Relaxed structures from a DFT study of Si on B's site beside a vacancy of N in free-standing monolayer h-BN

They can include metastable forms and reference structures, such as a clean host or a free molecule. Learned potentials proposed many of the starting structures, and made any amorphous part.

A slab (B80N80Si, charge +2), relaxed in HSE06:
161
Lattice="22.4557 0 0 -11.2278 19.4472 0 0 0 16" pbc="T T F"
B 5.045 -0.001 7.935
Si 0 0.272 7.944
N 2.529 1.428 7.912
N 5.017 1.443 7.928
B 1.42 2.238 7.924
B 3.812 2.182 7.916
B 6.274 2.172 7.95
N 1.241 3.592 7.929
N 3.757 3.605 7.914
N 6.251 3.607 7.945
B 2.534 4.344 7.919
B 5.021 4.338 7.926
N 2.5 5.758 7.922
N 4.999 5.766 7.926
B 1.256 6.491 7.938
B 3.76 6.492 7.923
B 6.253 6.493 7.941
N 1.249 7.914 7.943
N 3.746 7.92 7.927
N 6.243 7.926 7.94
B 2.501 8.644 7.937
B 4.999 8.647 7.934
N 2.496 10.077 7.947
N 4.992 10.082 7.941
B 3.745 10.801 7.95
B 6.24 10.803 7.949
B -8.725 15.112 7.948
B 11.228 15.119 7.95
N -8.722 16.567 7.935
N 11.228 16.587 7.945
B -9.962 17.259 7.933
B -7.456 17.265 7.936
N -9.899 18.736 7.921
N -7.435 18.72 7.923
B -8.636 19.421 7.915
B 7.513 0.003 7.983
B 9.989 0.003 8.034
N 7.5 1.444 7.979
N 9.985 1.444 8.037
N 19.927 1.428 8.015
B 8.749 2.169 8.006
B 18.645 2.182 8.045
B 21.036 2.238 7.988
N -1.24 3.592 7.985
N 8.74 3.608 8
N 18.7 3.605 8.045
B 0 4.346 7.956
B 7.504 4.333 7.969
B 9.986 4.331 8.023
B 19.923 4.344 8.015
N -2.499 5.758 8.009
N 0 5.751 7.957
N 7.492 5.768 7.962
N 9.983 5.769 8.011
B -1.256 6.491 7.981
B 8.741 6.492 7.982
B 11.228 6.491 8.024
B 18.696 6.492 8.026
N -3.746 7.92 8.013
N -1.249 7.913 7.978
N 8.736 7.929 7.972
N 11.228 7.93 8.006
N 13.72 7.929 8.029
N 16.214 7.926 8.032
B -2.501 8.644 7.993
B 0 8.643 7.962
B 7.492 8.649 7.953
B 9.983 8.649 7.983
B 12.473 8.649 8.009
B 14.964 8.649 8.022
B 17.458 8.647 8.017
N -4.992 10.082 8.002
N -2.496 10.076 7.988
N 0 10.074 7.967
N 7.488 10.087 7.951
N 9.982 10.09 7.97
N 12.475 10.09 7.99
N 14.968 10.087 8.002
B -3.744 10.801 7.993
B -1.248 10.8 7.98
B 1.249 10.8 7.963
B 8.735 10.805 7.958
B 11.228 10.806 7.974
B 13.721 10.805 7.988
B 16.216 10.803 7.995
N -6.237 12.243 7.982
N -3.742 12.239 7.987
N -1.247 12.236 7.986
N 1.247 12.236 7.977
N 3.742 12.239 7.966
N 6.238 12.243 7.958
N 8.734 12.249 7.956
N 13.722 12.249 7.972
N 11.228 12.251 7.962
B -7.483 12.958 7.971
B -4.987 12.957 7.982
B -2.493 12.958 7.989
B 0 12.959 7.989
B 2.494 12.958 7.982
B 4.988 12.958 7.97
B 7.483 12.959 7.961
B 9.981 12.962 7.957
B 12.476 12.962 7.962
N -7.482 14.405 7.958
N -4.986 14.4 7.976
N -2.492 14.399 7.994
N 0 14.399 8.005
N 2.493 14.399 8.004
N 4.986 14.4 7.99
N 7.482 14.405 7.971
N 9.981 14.414 7.956
N 12.475 14.414 7.951
B -6.227 15.112 7.962
B -3.735 15.118 7.986
B -1.245 15.12 8.007
B 1.245 15.12 8.016
B 3.735 15.118 8.01
B 6.227 15.112 7.99
B 8.725 15.112 7.967
N -6.224 16.56 7.952
N -3.734 16.562 7.986
N -1.245 16.562 8.019
N 1.245 16.562 8.038
N 3.735 16.562 8.035
N 6.225 16.56 8.011
N 8.722 16.568 7.977
B -4.969 17.279 7.965
B -2.485 17.283 8.006
B 0 17.284 8.038
B 2.485 17.283 8.05
B 4.97 17.278 8.036
B 7.456 17.265 8.004
B 9.962 17.259 7.962
N -4.965 18.726 7.959
N -2.484 18.726 8.009
N 7.436 18.72 8.023
N 9.899 18.736 7.969
B 8.637 19.421 8.004
B 12.467 0.003 8.07
B 14.944 0.002 8.076
B 17.412 -0.001 8.052
N 12.471 1.444 8.078
N 14.956 1.444 8.088
N 17.44 1.443 8.065
B 11.228 2.168 8.058
B 13.707 2.169 8.086
B 16.183 2.172 8.081
N 11.228 3.607 8.054
N 13.716 3.608 8.084
N 16.206 3.607 8.081
B 12.469 4.332 8.065
B 14.952 4.333 8.079
B 17.435 4.338 8.061
N 12.473 5.769 8.051
N 14.964 5.769 8.065
N 17.458 5.766 8.05
B 13.715 6.492 8.05
B 16.203 6.493 8.051
N 0 18.726 8.052
N 2.484 18.726 8.071
N 4.966 18.725 8.06

A slab (B80N80Si, charge +1, net moment 1 μB), relaxed in HSE06:
161
Lattice="22.4557 0 0 -11.2278 19.4472 0 0 0 16" pbc="T T F"
B 1.366 2.141 7.701
N 1.24 3.543 7.786
N 3.761 3.597 7.83
B 2.51 4.303 7.815
N 2.494 5.733 7.847
N 4.998 5.761 7.847
B 3.748 6.472 7.846
N 2.563 1.43 7.863
B 3.811 2.171 7.891
N 6.254 3.606 7.911
B 5.014 4.328 7.861
B 7.501 4.332 7.93
N 7.493 5.769 7.907
B 1.247 6.455 7.909
B 6.248 6.489 7.872
B 8.739 6.494 7.94
N 1.245 7.892 7.92
N 3.742 7.908 7.856
N 6.242 7.926 7.868
N 8.736 7.934 7.932
B 2.494 8.626 7.887
B 4.992 8.639 7.86
B 7.49 8.652 7.896
N 2.493 10.065 7.897
N 4.991 10.079 7.866
N 7.489 10.092 7.893
B 1.246 10.787 7.941
B 3.741 10.793 7.88
B 6.239 10.806 7.875
B 8.735 10.816 7.927
N 1.246 12.227 7.947
N 3.741 12.234 7.885
N 6.239 12.248 7.874
N 8.736 12.261 7.921
B 2.492 12.952 7.916
B 4.987 12.959 7.876
B 7.486 12.972 7.889
N 2.492 14.394 7.923
N 4.986 14.401 7.878
N 7.487 14.418 7.881
B 3.735 15.117 7.903
B 6.229 15.122 7.874
B 8.731 15.141 7.903
N 3.733 16.559 7.919
N 6.225 16.565 7.88
N 8.731 16.594 7.882
B 4.971 17.281 7.915
B 7.461 17.283 7.887
B 9.973 17.319 7.906
N 7.434 18.726 7.939
N 9.918 18.786 7.856
B 5.041 0.002 8.035
B 7.512 0.001 8.04
B 9.989 0 8.029
B 12.467 0 8.008
B 14.944 0.001 7.99
B 17.416 0.002 7.985
Si 0 0.418 8.004
N 5.03 1.442 7.969
N 7.507 1.443 8.002
N 9.987 1.442 8.018
N 12.469 1.442 8.025
N 14.949 1.442 8.031
N 17.426 1.442 8.049
B 6.274 2.169 7.961
B 8.75 2.168 7.998
B 11.228 2.168 8.023
B 13.706 2.168 8.041
N 8.742 3.608 7.973
N 11.228 3.609 8.023
B 0 4.278 7.993
B 9.986 4.333 7.994
N 0 5.711 7.989
N 9.983 5.773 7.984
B 11.228 6.496 8.022
N 11.228 7.936 8.021
B 0 8.621 7.987
B 9.982 8.657 7.974
N 0 10.06 7.987
N 9.982 10.099 7.971
B -1.246 10.787 8.04
B 11.228 10.82 8.019
N -1.246 12.227 8.04
N 11.228 12.266 8.019
B 0 12.95 7.995
B 9.982 12.984 7.963
N 0 14.392 8.001
N 9.984 14.434 7.953
B -1.244 15.114 8.043
B 1.245 15.114 7.965
B 11.228 15.156 8.015
N -1.244 16.557 8.043
N 1.244 16.557 7.976
N 11.228 16.619 8.012
B 0 17.28 8.012
B 2.485 17.28 7.958
N -2.482 18.723 8.049
N 0 18.722 8.017
N 2.482 18.723 7.982
N 4.962 18.725 7.958
B -8.645 19.441 8.036
B 8.646 19.441 7.977
N 19.893 1.43 8.145
B 16.182 2.169 8.064
B 18.646 2.171 8.118
N 13.714 3.608 8.067
N 16.202 3.606 8.111
B 12.47 4.333 8.05
B 14.955 4.332 8.1
B 17.443 4.328 8.149
N -2.493 5.734 8.139
N 12.472 5.773 8.059
N 14.963 5.77 8.12
B -1.246 6.455 8.07
B 13.716 6.494 8.095
B 16.208 6.489 8.143
B 18.709 6.472 8.147
N -3.742 7.908 8.135
N -1.245 7.892 8.055
N 13.719 7.934 8.101
N 16.214 7.926 8.145
B -2.493 8.626 8.096
B 17.464 8.639 8.143
B 12.473 8.657 8.064
B 14.966 8.652 8.128
N -4.99 10.079 8.14
N -2.493 10.065 8.088
N 12.474 10.099 8.066
N 14.967 10.092 8.131
B -6.238 10.806 8.14
B -3.74 10.793 8.118
B 13.721 10.817 8.104
N -6.239 12.248 8.143
N -3.741 12.234 8.117
N 13.719 12.261 8.11
B -7.485 12.972 8.134
B -4.987 12.959 8.135
B -2.492 12.952 8.082
B 12.474 12.984 8.071
N -7.487 14.418 8.142
N -4.986 14.401 8.137
N -2.491 14.394 8.083
N 12.472 14.434 8.079
B -8.731 15.142 8.123
B -6.229 15.122 8.144
B -3.735 15.116 8.11
N -8.731 16.594 8.141
N -6.224 16.565 8.139
N -3.732 16.559 8.1
B -9.973 17.319 8.116
B -7.461 17.283 8.133
B -4.971 17.281 8.105
B -2.485 17.28 8.066
N -7.434 18.726 8.079
N -4.961 18.724 8.065
N -1.239 3.544 8.206
N 18.696 3.598 8.173
B 19.947 4.303 8.178
N 17.458 5.761 8.158
N -9.918 18.786 8.159
B 21.091 2.142 8.299

A slab (B80N80Si, charge +2), relaxed in rev-vdW-DF2:
161
Lattice="22.5838 0 0 -11.2919 19.5581 0 0 0 16" pbc="T T F"
B 5.073 -0.001 7.982
B 7.555 0.002 7.998
B 10.046 0.002 8.016
B 12.538 0.002 8.026
B 15.029 0.002 8.022
B 17.511 -0.001 8.007
Si 0 0.294 7.976
N 2.546 1.435 7.971
N 20.038 1.435 7.992
N 5.046 1.45 7.979
N 7.543 1.452 7.997
N 10.042 1.452 8.017
N 12.542 1.452 8.03
N 15.04 1.452 8.027
N 17.538 1.45 8.011
B 1.421 2.241 7.972
B 3.833 2.194 7.973
B 6.309 2.184 7.985
B 8.799 2.181 8.006
B 11.292 2.18 8.024
B 13.785 2.181 8.03
B 16.275 2.184 8.021
B 18.751 2.194 8.003
B 21.162 2.242 7.986
N -1.248 3.607 7.986
N 1.247 3.607 7.973
N 3.778 3.624 7.971
N 6.286 3.627 7.982
N 8.79 3.628 8.002
N 11.292 3.628 8.023
N 13.794 3.628 8.03
N 16.298 3.627 8.022
N 18.806 3.625 8.004
B 0 4.366 7.979
B 2.547 4.365 7.97
B 5.049 4.362 7.974
B 7.546 4.358 7.989
B 10.043 4.356 8.011
B 12.54 4.356 8.025
B 15.037 4.358 8.026
B 17.534 4.362 8.013
B 20.037 4.366 7.995
N -2.513 5.789 7.996
N 0 5.78 7.98
N 2.513 5.788 7.97
N 5.027 5.798 7.971
N 7.535 5.801 7.984
N 10.04 5.802 8.005
N 12.544 5.802 8.02
N 15.049 5.801 8.022
N 17.557 5.798 8.011
B -1.263 6.525 7.988
B 1.263 6.525 7.975
B 3.781 6.527 7.97
B 6.288 6.529 7.976
B 8.791 6.529 7.992
B 11.292 6.528 8.01
B 13.793 6.529 8.019
B 16.296 6.529 8.015
B 18.803 6.527 8.003
N -3.767 7.964 8.001
N -1.256 7.956 7.99
N 1.256 7.956 7.978
N 3.767 7.964 7.97
N 6.278 7.971 7.973
N 8.786 7.974 7.988
N 11.292 7.975 8.004
N 13.798 7.974 8.012
N 16.306 7.971 8.01
B -2.515 8.692 7.996
B 0 8.69 7.985
B 2.515 8.692 7.975
B 5.027 8.695 7.972
B 7.535 8.698 7.979
B 10.04 8.699 7.994
B 12.544 8.699 8.006
B 15.049 8.698 8.009
B 17.557 8.695 8.004
N -5.02 10.139 8.001
N -2.51 10.133 7.996
N 0 10.13 7.988
N 2.51 10.133 7.979
N 5.02 10.139 7.974
N 7.53 10.144 7.978
N 10.038 10.147 7.99
N 12.545 10.147 8
N 15.053 10.144 8.004
B -3.766 10.861 7.999
B -1.256 10.86 7.994
B 1.256 10.86 7.986
B 3.766 10.861 7.978
B 6.276 10.864 7.977
B 8.785 10.867 7.983
B 11.292 10.868 7.993
B 13.799 10.867 8
B 16.308 10.864 8.001
N -6.273 12.313 7.997
N -3.763 12.308 7.998
N -1.254 12.305 7.997
N 1.254 12.305 7.991
N 3.763 12.308 7.984
N 6.273 12.313 7.98
N 8.784 12.319 7.983
N 11.292 12.321 7.989
N 13.8 12.319 7.995
B -7.526 13.033 7.994
B -5.016 13.031 7.997
B -2.508 13.031 7.998
B 0 13.031 7.997
B 2.508 13.031 7.991
B 5.016 13.031 7.985
B 7.526 13.033 7.982
B 10.037 13.037 7.985
B 12.546 13.037 7.99
N -7.525 14.487 7.99
N -5.014 14.481 7.995
N -2.507 14.48 8.001
N 0 14.48 8.002
N 2.507 14.48 7.999
N 5.014 14.481 7.991
N 7.525 14.487 7.985
N 10.038 14.496 7.984
N 12.546 14.496 7.985
B -8.775 15.2 7.985
B -6.263 15.198 7.991
B -3.757 15.203 7.999
B -1.252 15.205 8.004
B 1.252 15.205 8.005
B 3.757 15.203 7.999
B 6.263 15.198 7.991
B 8.775 15.2 7.985
B 11.292 15.207 7.983
N -8.773 16.663 7.98
N -6.26 16.654 7.987
N -3.756 16.656 7.999
N -1.252 16.656 8.009
N 1.252 16.656 8.013
N 3.756 16.656 8.007
N 6.26 16.654 7.996
N 8.773 16.663 7.986
N 11.292 16.683 7.98
B -10.02 17.362 7.977
B -7.499 17.364 7.981
B -4.998 17.377 7.992
B -2.499 17.381 8.006
B 0 17.382 8.015
B 2.499 17.381 8.015
B 4.998 17.377 8.006
B 7.499 17.364 7.993
B 10.021 17.362 7.982
N -9.956 18.846 7.973
N -7.478 18.826 7.977
N -4.993 18.832 7.99
N -2.498 18.832 8.008
N 0 18.832 8.021
N 2.498 18.832 8.023
N 4.993 18.832 8.013
N 7.478 18.826 7.997
N 9.956 18.846 7.981
B -8.685 19.533 7.973
B 8.686 19.533 7.99

A slab (B80N80Si, charge +1, net moment 1 μB), relaxed in rev-vdW-DF2:
161
Lattice="22.5838 0 0 -11.2919 19.5581 0 0 0 16" pbc="T T F"
B 1.371 2.154 7.678
N 2.579 1.439 7.824
N 1.247 3.564 7.787
N 3.783 3.619 7.838
B 2.525 4.328 7.829
N 5.059 1.45 7.945
B 3.833 2.184 7.871
N 6.29 3.627 7.938
B 5.043 4.354 7.891
N 2.509 5.767 7.882
N 5.027 5.794 7.903
B 1.254 6.492 7.938
B 3.77 6.509 7.902
B 6.283 6.526 7.943
N 3.764 7.954 7.931
B 5.021 8.689 7.949
N 8.779 16.689 7.941
B 10.028 17.42 7.933
N 9.97 18.894 7.884
B 5.07 0.002 7.994
B 7.555 0.001 8.031
Si 0 0.435 7.998
N 7.55 1.451 8.009
B 6.311 2.181 7.963
B 8.799 2.181 8.028
N 8.791 3.629 8.018
B 0.001 4.303 8
B 7.544 4.357 7.976
B 10.042 4.358 8.046
N 0 5.744 8.001
N 7.535 5.803 7.973
N 10.04 5.806 8.041
B 8.789 6.531 8.008
N 1.253 7.937 7.962
N 6.277 7.971 7.956
N 8.786 7.979 8.007
B 0 8.67 8.012
B 2.508 8.675 7.952
B 7.532 8.701 7.983
B 10.039 8.707 8.03
N 0 10.117 8.02
N 2.508 10.122 7.975
N 5.019 10.136 7.965
N 7.531 10.15 7.985
N 10.038 10.157 8.023
B -1.254 10.848 8.049
B 1.254 10.848 8.002
B 3.762 10.855 7.975
B 6.274 10.867 7.975
B 8.784 10.879 8
B 11.292 10.882 8.04
N 1.253 12.297 8.017
N 3.762 12.304 7.989
N 6.274 12.318 7.978
N 8.785 12.331 7.991
N 11.292 12.336 8.031
B 0 13.024 8.04
B 2.506 13.026 8.008
B 5.015 13.033 7.985
B 7.528 13.047 7.979
B 10.038 13.058 8.003
N 2.506 14.476 8.021
N 5.014 14.483 7.989
N 7.528 14.5 7.969
N 10.04 14.517 7.987
B 1.252 15.201 8.042
B 3.756 15.203 8.011
B 6.264 15.208 7.976
B 8.78 15.229 7.964
B 11.292 15.243 8.016
N 3.754 16.654 8.028
N 6.259 16.659 7.98
N 11.292 16.715 8.009
B 4.999 17.379 8.019
B 7.502 17.381 7.967
N -7.475 18.832 8.023
N -4.989 18.831 8.031
N 7.475 18.832 8.014
B -8.693 19.552 7.988
B 8.693 19.552 8.027
B 10.045 0.001 8.062
B 12.538 0 8.077
B 15.029 0.001 8.077
B 17.514 0.001 8.065
N 10.044 1.451 8.057
N 12.539 1.451 8.088
N 15.034 1.451 8.103
N 17.524 1.45 8.113
B 11.292 2.18 8.075
B 13.784 2.181 8.103
B 16.273 2.181 8.123
N 11.291 3.63 8.075
N 13.792 3.629 8.114
N 16.294 3.627 8.147
B 12.541 4.358 8.095
B 15.04 4.357 8.132
N -2.508 5.766 8.136
N 12.543 5.806 8.094
N 15.049 5.803 8.132
B -1.254 6.492 8.074
B 11.292 6.533 8.066
B 13.795 6.531 8.11
B 16.301 6.526 8.137
B 18.815 6.509 8.136
N -1.253 7.937 8.058
N -3.764 7.953 8.111
N 11.292 7.982 8.059
N 13.798 7.979 8.1
N 16.307 7.971 8.12
B -2.509 8.675 8.082
B 12.544 8.707 8.076
B 15.052 8.701 8.105
B 17.563 8.689 8.11
N -5.019 10.136 8.095
N -2.508 10.122 8.071
N 15.053 10.15 8.092
N 12.545 10.157 8.066
B -6.274 10.867 8.092
B -3.763 10.855 8.083
B 13.799 10.879 8.077
N -6.275 12.318 8.088
N -3.763 12.304 8.079
N -1.254 12.297 8.053
N 13.798 12.331 8.072
B -7.528 13.047 8.082
B -5.016 13.032 8.086
B -2.507 13.026 8.069
B 12.545 13.058 8.053
N -7.529 14.501 8.086
N -5.015 14.483 8.087
N -2.506 14.476 8.073
N 0 14.474 8.05
N 12.543 14.517 8.054
B -8.781 15.229 8.078
B -6.265 15.208 8.089
B -3.757 15.203 8.079
B -1.252 15.201 8.064
N -8.78 16.689 8.091
N -6.26 16.659 8.084
N -3.754 16.654 8.073
N -1.251 16.651 8.067
N 1.251 16.651 8.055
B -10.029 17.421 8.084
B -7.503 17.381 8.077
B -4.999 17.38 8.064
B -2.499 17.379 8.066
B 0 17.378 8.065
B 2.499 17.379 8.052
N -2.496 18.83 8.056
N 0 18.829 8.071
N 2.495 18.83 8.07
N 4.989 18.831 8.054
N -9.971 18.895 8.121
N 20.006 1.439 8.186
B 18.752 2.184 8.162
N -1.245 3.563 8.214
N 18.802 3.619 8.196
B 20.061 4.328 8.188
B 17.542 4.354 8.168
N 17.558 5.794 8.155
B 21.215 2.153 8.322

A slab (B80N80Si), relaxed in rev-vdW-DF2:
161
Lattice="22.5838 0 0 -11.2919 19.5581 0 0 0 16" pbc="T T F"
B 1.327 2.079 7.517
N 1.237 3.532 7.688
N 3.779 3.611 7.741
B 2.499 4.297 7.739
N 9.982 18.927 7.731
N 2.587 1.433 7.772
B 3.82 2.172 7.821
B 5.031 4.344 7.794
N 2.501 5.75 7.815
N 5.023 5.789 7.797
B 3.757 6.493 7.815
B 6.277 6.521 7.83
N 3.759 7.945 7.845
N 6.275 7.97 7.838
B 5.014 8.683 7.842
N 5.017 10.134 7.85
B 6.272 10.87 7.847
N 6.275 12.321 7.837
B 5.015 13.034 7.844
B 7.53 13.058 7.841
N 5.014 14.484 7.83
N 7.532 14.51 7.816
B 6.267 15.216 7.807
B 8.787 15.252 7.834
N 6.259 16.663 7.799
N 8.786 16.707 7.793
B 7.509 17.395 7.8
B 10.039 17.47 7.819
B 15.033 0 7.948
B 17.522 0.003 7.941
B 20.002 0.006 7.931
N 5.061 1.449 7.937
B 6.304 2.177 7.921
N 6.288 3.625 7.855
N 8.791 3.629 7.929
B 7.538 4.354 7.881
N 7.534 5.803 7.862
N 10.04 5.808 7.949
B 1.245 6.467 7.917
B 8.786 6.532 7.903
N 1.249 7.924 7.948
N 8.786 7.982 7.901
B 2.502 8.662 7.899
B 7.529 8.703 7.866
N 2.505 10.115 7.916
N 7.531 10.153 7.864
N 10.039 10.164 7.948
B 3.759 10.85 7.878
B 8.785 10.888 7.896
N 3.761 12.301 7.876
N 8.788 12.34 7.881
B 2.505 13.022 7.92
B 10.041 13.077 7.928
N 2.505 14.473 7.914
N 10.044 14.533 7.905
B 3.757 15.203 7.867
N 3.752 16.653 7.872
B 2.5 17.378 7.923
B 5.002 17.383 7.852
N 2.495 18.828 7.943
N 4.988 18.831 7.904
N 7.475 18.838 7.871
B 2.581 0.007 8.049
B 5.061 0.003 8.034
B 7.551 0 8.029
B 10.045 -0.001 8.006
B 12.539 -0.001 7.974
Si -0.001 0.551 7.996
N 7.551 1.45 7.972
N 10.045 1.45 7.984
N 17.522 1.449 8.04
N 12.539 1.45 7.989
N 15.033 1.45 8.002
B 8.797 2.179 7.961
B 11.292 2.179 7.987
B 13.787 2.179 8.014
N 11.292 3.63 7.989
B 0 4.249 8.014
B 10.041 4.358 7.955
B 12.543 4.358 8.029
N 0 5.718 8.025
N 12.544 5.808 8.045
B 11.292 6.535 7.999
N 11.292 7.986 8.004
B 0 8.655 8.041
B 10.039 8.712 7.95
N 0.001 10.109 8.045
B 1.252 10.84 7.979
B 11.292 10.894 8.007
N 1.253 12.292 7.978
N 11.292 12.347 8.004
B 0 13.019 8.036
N 0 14.47 8.026
B 1.252 15.198 7.966
B 11.292 15.277 7.996
N 1.25 16.649 7.962
N 11.292 16.741 7.993
B 0 17.376 8.003
N -2.495 18.828 8.041
N 0 18.827 7.993
B 16.279 2.177 8.059
N 13.793 3.629 8.052
N 16.296 3.624 8.136
B 15.045 4.354 8.112
N 15.05 5.802 8.145
B -1.245 6.466 8.14
B 13.798 6.532 8.103
N -1.249 7.923 8.128
N 13.798 7.982 8.115
B 12.545 8.712 8.063
N 12.545 10.164 8.068
B -1.251 10.84 8.107
B 13.799 10.888 8.126
N -1.252 12.292 8.101
N 13.796 12.34 8.135
B -2.505 13.023 8.143
B 12.543 13.077 8.078
N -2.504 14.474 8.131
N 12.54 14.534 8.092
B -1.251 15.198 8.072
N -1.25 16.649 8.054
N -3.752 16.653 8.132
B -5.002 17.383 8.138
B -2.5 17.378 8.077
N -7.476 18.838 8.104
N -4.988 18.831 8.073
N 19.996 1.432 8.214
B 18.763 2.171 8.167
B 17.552 4.343 8.213
N -2.502 5.749 8.227
N 17.56 5.788 8.229
B 16.307 6.521 8.193
B 18.827 6.492 8.228
N -3.759 7.945 8.215
N 16.308 7.97 8.198
B -5.014 8.682 8.211
B -2.501 8.662 8.175
B 15.054 8.703 8.163
N -5.017 10.134 8.209
N -2.505 10.115 8.166
N 15.053 10.153 8.169
B -6.272 10.87 8.196
B -3.759 10.85 8.191
N -6.275 12.321 8.201
N -3.761 12.302 8.186
B -5.015 13.035 8.199
B -7.53 13.058 8.179
N -7.532 14.51 8.191
N -5.014 14.484 8.196
B -6.267 15.217 8.201
B -3.757 15.204 8.158
B -8.786 15.253 8.162
N -8.786 16.707 8.193
N -6.259 16.664 8.192
B -7.509 17.396 8.182
B -10.039 17.47 8.165
N -1.239 3.529 8.329
N 18.803 3.609 8.264
B 20.084 4.295 8.282
N -9.982 18.927 8.251
B 21.255 2.074 8.483

A slab (B80N80Si, charge -1, net moment 1 μB), relaxed in rev-vdW-DF2:
161
Lattice="22.5838 0 0 -11.2919 19.5581 0 0 0 16" pbc="T T F"
N 2.631 1.438 7.529
N 5.09 1.445 7.626
B 1.333 2.071 7.578
B 3.838 2.17 7.569
N 3.792 3.621 7.604
B 2.588 0.005 7.74
N 7.567 1.448 7.745
B 6.318 2.176 7.679
N 1.253 3.546 7.721
N 6.3 3.629 7.685
B 2.5 4.297 7.697
B 5.033 4.346 7.671
N 5.028 5.796 7.745
N -7.457 18.827 7.737
N -4.973 18.824 7.749
B -6.221 19.555 7.69
B 8.805 2.178 7.817
N 8.798 3.631 7.819
B 7.542 4.355 7.764
N 2.507 5.758 7.799
N 7.539 5.807 7.801
B 3.758 6.495 7.799
B 6.277 6.523 7.797
B -4.995 17.379 7.828
B -3.732 19.555 7.776
N 10.05 1.449 7.897
B 10.044 4.359 7.902
N 10.042 5.81 7.913
B 1.246 6.465 7.91
B 8.787 6.534 7.87
N 1.252 7.928 7.946
N 3.763 7.95 7.867
N 6.278 7.974 7.855
N 8.787 7.985 7.902
B 2.503 8.662 7.922
B 5.015 8.684 7.883
B 7.529 8.706 7.896
N 5.018 10.136 7.934
N 7.531 10.156 7.936
B -6.261 15.217 7.93
B -3.753 15.201 7.931
N -3.744 16.648 7.877
N -1.247 16.646 7.949
N -8.771 16.705 7.935
N -6.247 16.657 7.867
B -7.501 17.395 7.852
B -2.495 17.375 7.89
N -2.486 18.825 7.852
B -1.244 19.556 7.91
Si 0.001 0.671 8.006
B 11.293 2.179 7.979
N 11.293 3.631 7.977
B 0 4.245 8.003
N 0.001 5.727 8.005
N 12.543 5.81 8.048
B 11.293 6.538 7.982
N 11.293 7.989 7.986
B 0.001 8.654 8.009
B 10.039 8.716 7.952
B 12.546 8.716 8.028
N 0.001 10.111 8.01
N 2.507 10.117 7.961
N 10.039 10.167 7.969
N 12.546 10.167 8.021
B -1.251 10.839 8.027
B 1.253 10.839 7.993
B 3.759 10.85 7.965
B 6.272 10.872 7.954
B 8.784 10.893 7.964
B 11.292 10.9 7.997
B 13.801 10.893 8.034
N -6.272 12.321 8.016
N -3.759 12.301 8.013
N -1.252 12.292 8.011
N 1.253 12.292 8.007
N 3.76 12.3 8.003
N 6.273 12.321 7.995
N 8.786 12.343 7.989
N 13.799 12.343 8.015
N 11.292 12.351 8.001
B -5.012 13.035 7.995
B -2.504 13.021 7.998
B 0.001 13.017 8.008
B 2.505 13.021 8.018
B 5.013 13.034 8.019
B -7.526 13.062 8
B 7.528 13.062 8.009
B 10.039 13.086 7.999
B 12.546 13.086 8.006
N -7.524 14.509 7.965
N -5.008 14.481 7.95
N -2.502 14.471 7.965
N 0.001 14.468 8.004
N 2.503 14.47 8.044
N 7.525 14.509 8.045
N 10.04 14.536 8.011
N 12.545 14.536 7.998
B -1.25 15.196 7.973
B 1.251 15.196 8.03
B -8.78 15.26 7.967
B 8.781 15.26 8.042
B 11.292 15.292 8.005
N 1.248 16.646 8.042
N 11.292 16.743 8.005
B 0.001 17.375 7.992
B -10.027 17.491 7.985
B 10.028 17.491 8.024
N 0.001 18.825 7.986
N -9.962 18.926 7.982
N 9.964 18.926 8.026
N 12.535 1.449 8.064
B 13.781 2.179 8.147
N 13.787 3.631 8.142
B 12.542 4.359 8.056
B -1.245 6.465 8.099
B 13.798 6.534 8.1
N -1.251 7.929 8.069
N -3.762 7.95 8.139
N 13.798 7.985 8.076
N 16.307 7.974 8.137
B -5.014 8.684 8.12
B -2.502 8.662 8.091
B 15.055 8.706 8.093
N -5.017 10.136 8.075
N -2.506 10.117 8.057
N 15.054 10.156 8.062
B -6.271 10.872 8.053
B -3.758 10.85 8.05
N 5.009 14.481 8.061
B 3.754 15.201 8.075
B 6.263 15.216 8.079
N 3.745 16.648 8.12
N 6.248 16.657 8.137
N 8.773 16.705 8.074
B 2.496 17.375 8.099
N 2.487 18.825 8.126
B 1.245 19.556 8.06
N 15.017 1.448 8.227
B 15.042 4.355 8.205
N -2.507 5.758 8.205
N 15.046 5.806 8.172
N 17.556 5.796 8.245
B 16.307 6.523 8.188
B 18.827 6.495 8.201
B 4.996 17.379 8.169
B 7.502 17.395 8.153
N 4.973 18.824 8.24
B 3.733 19.555 8.203
B 19.997 0.005 8.263
B 16.266 2.176 8.3
N -1.253 3.547 8.282
N 16.284 3.629 8.293
B 17.551 4.346 8.315
B 20.084 4.297 8.303
N 7.458 18.827 8.263
B 6.221 19.555 8.303
N 17.494 1.446 8.363
B 21.25 2.072 8.425
B 18.746 2.171 8.425
N 18.792 3.621 8.389
N 19.952 1.439 8.471
